Relaxed structures: P-3m1 NiTe2(0001) on C2/m BiS2(10-1)

4 cells of NiTe2(0001) on 1 of BiS2(10-1), with [11-20] along [010]; the film is strained by +4.5% and −4.6% in the plane and +0.6% along its normal. The learned potential PET-MAD placed the film on the substrate, for up to three pairs of terminations. DFT then relaxed up to 6 Å on each side of the interface, with the rest of the substrate held and the rest of the film rigid, and the same atoms of each slab alone.

The interface (16 Bi, 12 Ni, 32 S and 24 Te atoms), relaxed in r2SCAN+rVV10:
84
Lattice="4.0233 0 0 0 12.7182 0 0 0 50.4" pbc="T T F"
S 4.004 5.043 6.684
Bi 0.012 1.277 6.863
S 4.008 11.675 7.435
S 4.017 8.27 8.048
Bi 1.976 6.071 8.065
S 2.025 1.565 8.665
S 2.011 3.389 9.576
S 0.005 9.079 9.954
Bi 2.012 11.151 10.023
S 0.001 5.838 10.617
S 0 0.152 11.091
Bi 4.022 3.402 11.616
Bi 2.012 7.021 12.186
S 2.012 10.306 12.578
S 2.012 4.579 13.126
Bi 0 11.963 13.546
S 2.012 1.344 13.678
S 0 7.094 14.204
S 0 8.923 15.133
S 2.012 1.956 15.659
Bi 0 4.054 15.79
S 2.012 11.439 16.21
S 2.012 5.711 16.759
Bi 2.012 8.997 17.15
Bi 0 12.555 17.85
S 0 3.122 18.242
S 0 10.113 18.79
Bi 2.012 4.78 19.21
S 0 6.878 19.342
S 2.012 12.629 19.868
S 2.012 1.739 20.797
S 0 7.49 21.323
Bi 2.012 9.588 21.454
S 0 4.255 21.874
S 0 11.246 22.423
Bi 0 1.813 22.814
Bi 2.014 5.367 23.431
S 2.006 8.693 23.914
S 2.009 2.933 24.439
Bi 0 10.354 24.941
S 2.008 12.45 25.087
S 4.023 5.39 25.417
S 3.99 7.288 26.18
S 2.027 0.298 27.093
Bi 0.022 2.32 27.223
S 2 9.84 27.606
S 2.028 4.11 27.986
Bi 1.975 7.396 28.028
Te 3.989 1.486 30.24
Te 1.97 10.954 30.312
Te 1.964 4.665 30.515
Te 3.978 7.795 30.524
Ni 1.973 2.439 31.607
Ni 3.981 11.961 31.583
Ni 3.968 5.638 31.837
Ni 1.966 8.868 31.768
Te 1.968 0.247 32.88
Te 3.977 3.414 33.046
Te 1.952 6.66 33.139
Te 3.976 9.901 33.06
Te 3.982 1.197 35.716
Te 1.97 4.377 35.716
Te 3.982 7.556 35.716
Te 1.97 10.736 35.716
Ni 1.97 2.214 37.024
Ni 3.981 5.394 37.024
Ni 1.97 8.573 37.024
Ni 3.981 11.753 37.024
Te 1.971 0.053 38.33
Te 3.983 3.233 38.33
Te 1.971 6.412 38.33
Te 3.983 9.592 38.33
Te 3.969 0.979 41.057
Te 1.958 4.158 41.057
Te 3.969 7.338 41.057
Te 1.958 10.517 41.057
Ni 1.959 1.975 42.345
Ni 3.971 5.155 42.345
Ni 1.959 8.334 42.345
Ni 3.971 11.514 42.345
Te 3.971 2.973 43.675
Te 1.96 6.153 43.675
Te 3.971 9.332 43.675
Te 1.96 12.512 43.675

The slab of C2/m BiS2(10-1) alone (16 Bi and 32 S atoms), relaxed in r2SCAN+rVV10:
48
Lattice="4.0233 0 0 0 12.7182 0 0 0 35.84" pbc="T T F"
S 4.004 5.043 7.105
Bi 0.012 1.277 7.284
S 4.008 11.675 7.856
Bi 1.976 6.071 8.486
S 4.017 8.27 8.469
S 2.025 1.565 9.087
S 2.011 3.389 9.997
S 0.005 9.079 10.375
Bi 2.012 11.151 10.444
S 0.001 5.838 11.038
S 0 0.152 11.512
Bi 4.022 3.402 12.038
Bi 2.012 7.021 12.607
S 2.012 10.306 12.999
S 2.012 4.579 13.547
Bi 0 11.963 13.967
S 2.012 1.344 14.099
S 0 7.094 14.625
S 0 8.923 15.554
S 2.012 1.956 16.08
Bi 0 4.054 16.212
S 2.012 11.439 16.632
S 2.012 5.711 17.18
Bi 2.012 8.997 17.572
Bi 0 12.555 18.271
S 0 3.122 18.663
S 0 10.113 19.211
Bi 2.012 4.78 19.632
S 0 6.878 19.763
S 2.012 12.629 20.289
S 2.012 1.739 21.218
S 0 7.49 21.744
Bi 2.012 9.588 21.875
S 0 4.255 22.296
S 0 11.246 22.844
Bi 0 1.813 23.236
Bi 2.062 5.433 23.778
S 2.026 8.698 24.351
S 1.999 3.003 24.79
Bi 3.985 10.421 25.39
S 2.045 12.486 25.465
S 0.027 5.431 25.835
S 3.847 7.258 26.736
Bi 3.76 2.721 27.345
S 1.956 0.533 27.39
S 2.156 9.855 28.032
Bi 1.865 7.554 28.55
S 1.875 3.777 28.732

The strained slab of P-3m1 NiTe2(0001) alone (12 Ni and 24 Te atoms), relaxed in r2SCAN+rVV10:
36
Lattice="4.0233 0 0 0 12.7182 0 0 0 26.88" pbc="T T F"
Te 3.961 1.469 6.815
Te 1.949 4.649 6.815
Te 3.961 7.828 6.815
Te 1.949 11.008 6.815
Ni 1.948 2.467 8.138
Ni 3.96 5.646 8.138
Ni 1.948 8.826 8.138
Ni 3.96 12.006 8.138
Te 1.947 0.29 9.441
Te 3.959 3.469 9.441
Te 1.947 6.648 9.441
Te 3.959 9.828 9.441
Te 3.977 1.197 12.135
Te 1.965 4.377 12.135
Te 3.977 7.556 12.135
Te 1.965 10.736 12.135
Ni 1.965 2.214 13.444
Ni 3.977 5.394 13.444
Ni 1.965 8.573 13.444
Ni 3.977 11.753 13.444
Te 1.967 0.053 14.75
Te 3.978 3.233 14.75
Te 1.967 6.412 14.75
Te 3.978 9.592 14.75
Te 3.965 0.979 17.476
Te 1.953 4.159 17.476
Te 3.965 7.338 17.476
Te 1.953 10.518 17.476
Ni 1.955 1.975 18.765
Ni 3.966 5.155 18.765
Ni 1.955 8.334 18.765
Ni 3.966 11.514 18.765
Te 3.967 2.973 20.095
Te 1.955 6.153 20.095
Te 3.967 9.332 20.095
Te 1.955 12.512 20.095
